Relaxed crystal structures

Na5OsO6 (C2/m), relaxed in r2SCAN+rVV10:
{"group": "C2/m", "cell": {"a": 5.604, "b": 9.634, "c": 5.51, "beta": 110.42}, "sites": [["Os", "2a", 0, 0, 0], ["Na", "4g", 0, 0.3327, 0], ["Na", "2d", 0, 0.5, 0.5], ["Na", "4h", 0, 0.1778, 0.5], ["O", "4i", 0.799, 0, 0.2054], ["O", "8j", 0.2125, 0.1411, 0.2174]]}

NaBa2OsO6 (Fm-3m), relaxed in r2SCAN+rVV10:
{"group": "Fm-3m", "cell": {"a": 8.235}, "sites": [["Os", "4a", 0, 0, 0], ["Na", "4b", 0.5, 0.5, 0.5], ["Ba", "8c", 0.25, 0.25, 0.25], ["O", "24e", 0.2281, 0, 0]]}

Na2OsTaO6 (P21/c), relaxed in r2SCAN+rVV10:
{"group": "P2_1/n", "cell": {"a": 5.39, "b": 5.437, "c": 7.684, "beta": 90.01}, "sites": [["Os", "2b", 0.5, 0, 0], ["Ta", "2c", 0, 0.5, 0], ["Na", "4e", 0.9969, 0.0277, 0.2502], ["O", "4e", 0.0632, 0.4873, 0.2522], ["O", "4e", 0.7053, 0.2896, 0.0321], ["O", "4e", 0.2096, 0.2065, 0.9676]]}

Na2WTcO6 (P21/c), relaxed in r2SCAN+rVV10:
{"group": "P2_1/n", "cell": {"a": 5.363, "b": 5.408, "c": 7.65, "beta": 89.97}, "sites": [["Tc", "2b", 0.5, 0, 0], ["W", "2c", 0, 0.5, 0], ["Na", "4e", 0.9976, 0.0276, 0.2502], ["O", "4e", 0.0603, 0.4879, 0.2461], ["O", "4e", 0.7112, 0.2971, 0.0304], ["O", "4e", 0.2017, 0.212, 0.9689]]}

TcO2 (P21/c), relaxed in r2SCAN+rVV10:
{"group": "P2_1/c", "cell": {"a": 5.674, "b": 4.812, "c": 5.496, "beta": 121.39}, "sites": [["Tc", "4e", 0.2371, 0.9919, 0.0173], ["O", "4e", 0.1171, 0.1958, 0.2425], ["O", "4e", 0.3909, 0.6791, 0.2943]]}

Na3MnO4 (Pmn21), relaxed in r2SCAN+rVV10:
{"group": "Pmn2_1", "cell": {"a": 6.991, "b": 6.029, "c": 5.437}, "sites": [["Na", "4b", 0.2434, 0.3243, 0.986], ["Na", "2a", 0.5, 0.8474, 0.9831], ["Mn", "2a", 0, 0.8217, -0.0019], ["O", "4b", 0.2005, 0.6897, 0.9005], ["O", "2a", 0, 0.089, 0.9031], ["O", "2a", 0.5, 0.1835, 0.8078]]}

Na2MoTcO6 (P21/c), relaxed in r2SCAN+rVV10:
{"group": "P2_1/n", "cell": {"a": 5.362, "b": 5.396, "c": 7.636, "beta": 89.98}, "sites": [["Tc", "2b", 0.5, 0, 0], ["Mo", "2c", 0, 0.5, 0], ["Na", "4e", 0.9974, 0.0235, 0.2501], ["O", "4e", 0.0562, 0.4906, 0.2473], ["O", "4e", 0.7156, 0.2895, 0.0283], ["O", "4e", 0.2097, 0.2161, 0.9713]]}

Na2WTcO6 (R3), relaxed in r2SCAN+rVV10:
{"group": "R3", "cell": {"a": 5.267, "c": 15.406}, "sites": [["Tc", "3a", 0, 0, 0.16], ["W", "3a", 0, 0, 0.8438], ["Na", "3a", 0, 0, 0.3615], ["Na", "3a", 0, 0, 0.6425], ["O", "9b", 0.3371, 0.0517, 0.2392], ["O", "9b", 0.6881, 0.9598, 0.7644]]}

Na2WTcO6 (P21/m), relaxed in r2SCAN+rVV10:
{"group": "P2_1/m", "cell": {"a": 5.406, "b": 7.656, "c": 5.369, "beta": 89.97}, "sites": [["Tc", "2c", 0, 0, 0.5], ["W", "2b", 0.5, 0, 0], ["Na", "2e", 0.0228, 0.25, 1.0008], ["Na", "2e", 0.5294, 0.25, 0.5018], ["O", "2e", 0.4882, 0.25, 0.0582], ["O", "2e", 0.9891, 0.25, 0.4475], ["O", "4f", 0.3008, 0.028, 0.7123], ["O", "4f", 0.2127, 0.9717, 0.1979]]}
